Relaxed surfaces of TlKBaSi2Zn2Te8 (P222)

Miller indices refer to the conventional cell with roughly a = 8.5 Å, b = 8.6 Å, c = 6.8 Å. A slab's termination, or an adsorbate's site, needn't be the most stable one. Unless it was free, the lattice is the bulk crystal's, which may come from another functional.

A (100) slab (2 Ba, 2 K, 4 Si, 16 Te, 2 Tl and 4 Zn atoms), relaxed in r2SCAN with the first 15 atoms held:
30
Lattice="6.8048 0 0 0 8.6017 0 0 0 31.3828" pbc="T T F"
Te 1.585 1.405 12.159
Te 5.219 7.196 12.159
Si 0 0 13.553
Zn 3.402 0 13.553
Tl 0 4.301 13.553
K 3.402 4.301 13.553
Te 5.219 1.405 14.948
Te 1.585 7.196 14.948
Te 1.802 2.896 16.435
Te 5.003 5.706 16.435
Ba 3.402 0 17.821
Zn 0 4.301 17.821
Si 3.402 4.301 17.821
Te 5.003 2.896 19.206
Te 1.802 5.706 19.206
Te 1.854 2.866 7.851
Te 4.951 5.735 7.851
Zn 0 4.301 9.128
Si 3.402 4.301 9.226
Ba 3.402 0 9.439
Te 5.024 2.911 10.618
Te 1.781 5.691 10.618
Te 1.621 1.401 20.71
Te 5.184 7.2 20.71
Tl 0 4.301 21.706
Si 0 0 22.093
Zn 3.402 0 22.234
K 3.402 4.301 22.258
Te 5.265 1.402 23.505
Te 1.54 7.2 23.505

A (110) slab (4 Ba, 4 K, 8 Si, 32 Te, 4 Tl and 8 Zn atoms), relaxed in r2SCAN:
60
Lattice="12.1177 0 0 0 13.6096 0 0 0 27.9174" pbc="T T F"
K 8.882 3.084 8.24
Tl 9.174 7.022 8.429
Ba 3.146 10.131 8.523
Te 12.071 1.829 8.814
Te 0.028 8.671 8.935
Te 6.072 5.25 8.974
Te 6.035 11.983 8.978
Te 1.997 5.007 10.746
Zn 11.76 0.094 10.775
Te 3.987 1.573 10.813
Si 0.04 3.422 10.757
Te 9.995 11.746 10.841
Zn 5.96 3.36 10.945
Te 10.171 5.048 10.904
Si 12.006 10.252 10.936
Te 1.797 11.93 10.939
Te 7.924 1.511 11.041
Si 6.118 6.725 10.995
Zn 0.125 6.808 10.961
Te 8.036 8.395 11.022
Zn 6.053 10.209 10.968
Si 5.925 13.587 10.965
Te 4.127 8.311 11.125
Te 12.026 1.858 12.772
Te 12.074 8.634 12.887
Te 5.96 11.986 12.944
Te 6.012 5.162 12.957
Tl 2.955 0.051 13.716
K 2.95 3.459 13.829
Ba 9 3.452 13.925
Ba 9.036 10.257 13.992
K 2.967 10.264 14.088
Tl 2.963 6.855 14.201
Te 5.961 1.83 15.03
Te 12.076 5.181 14.973
Te 12.023 11.967 14.96
Te 6.01 8.663 15.145
Te 1.791 1.506 16.792
Te 9.999 1.59 16.895
Zn 11.982 3.404 16.95
Te 10.111 8.315 16.876
Si 11.918 13.53 16.922
Zn 5.793 0.003 16.956
Si 6.03 3.447 16.982
Te 4.121 5.126 16.978
Si 12.111 6.782 16.953
Zn 12.075 10.165 16.972
Te 7.864 11.853 17.013
Te 8.041 4.941 17.076
Zn 6.275 6.899 17.142
Te 1.931 8.378 17.104
Si 5.877 10.227 17.161
Te 3.921 11.812 17.171
Te 12 5.178 18.94
Te 11.964 12.054 18.943
Te 5.89 1.866 18.983
Te 5.965 8.633 19.103
Ba 2.772 3.326 19.394
Tl 8.862 0.217 19.489
K 9.154 9.889 19.678

A (010) slab (2 Ba, 2 K, 4 Si, 16 Te, 2 Tl and 4 Zn atoms), relaxed in r2SCAN with the first 15 atoms held:
30
Lattice="6.8048 0 0 0 8.5352 0 0 0 31.5129" pbc="T T F"
Te 5.003 2.882 12.201
Te 1.802 5.653 12.201
Tl 0 0 13.606
K 3.402 0 13.606
Zn 0 4.268 13.606
Si 3.402 4.268 13.606
Te 1.802 2.882 15.011
Te 5.003 5.653 15.011
Te 5.219 1.394 16.502
Te 1.585 7.141 16.502
Si 0 0 17.907
Zn 3.402 0 17.907
Ba 3.402 4.268 17.907
Te 1.585 1.394 19.312
Te 5.219 7.141 19.312
Te 5.212 1.396 7.88
Te 1.593 7.139 7.88
Zn 3.402 0 9.247
Si 0 0 9.259
Ba 3.402 4.268 9.402
Te 1.583 1.399 10.689
Te 5.221 7.136 10.689
Te 4.97 2.876 20.826
Te 1.835 5.659 20.826
Tl 0 0 21.876
K 3.402 0 22.342
Zn 0 4.268 22.251
Si 3.402 4.268 22.295
Te 1.787 2.889 23.645
Te 5.018 5.647 23.645

A (210) slab (3 Ba, 3 K, 6 Si, 24 Te, 3 Tl and 6 Zn atoms), relaxed in r2SCAN with the first 17 atoms held:
45
Lattice="6.8048 0 0 0 19.2044 0 0 0 29.1804" pbc="T T F"
Te 1.802 19.123 12.34
Te 5.219 1.915 13.01
Si 0 3.793 13.634
Zn 3.402 3.793 13.634
Ba 3.402 13.396 13.634
Te 5.003 16.606 13.589
Te 5.003 10.186 13.68
Te 5.219 5.672 14.259
Te 1.802 7.668 14.929
Te 1.585 3.154 15.508
Zn 0 9.543 15.546
Si 3.402 9.543 15.546
Tl 0 19.145 15.546
K 3.402 19.145 15.546
Te 1.585 15.931 15.584
Te 1.802 11.417 16.163
Te 5.219 13.414 16.833
Te 1.594 11.965 7.858
K 3.372 14.981 8.097
Tl 6.773 15.315 8.662
Te 5.329 9.482 9.103
Zn 3.452 11.258 9.625
Si 0.084 11.332 9.771
Te 4.953 17.809 9.814
Te 5.277 13.202 10.451
Te 1.792 15.337 11.229
K 3.464 7.535 11.626
Te 1.716 10.768 11.628
Si 3.394 17.274 11.742
Te 1.572 4.438 11.78
Zn 6.778 17.342 11.761
Tl 0.051 7.744 12.118
Ba 3.367 5.645 17.282
Te 4.968 8.843 17.388
Si 0.014 15.247 17.431
Zn 3.399 15.218 17.417
Te 4.997 2.569 17.596
Te 5.259 17.193 17.958
Te 1.689 0.19 18.759
Si 3.354 1.999 19.447
Te 1.58 14.704 19.351
Zn 6.746 2.103 19.551
Te 1.827 3.89 20.107
Ba 3.432 17.348 20.682
Te 4.895 1.279 21.327
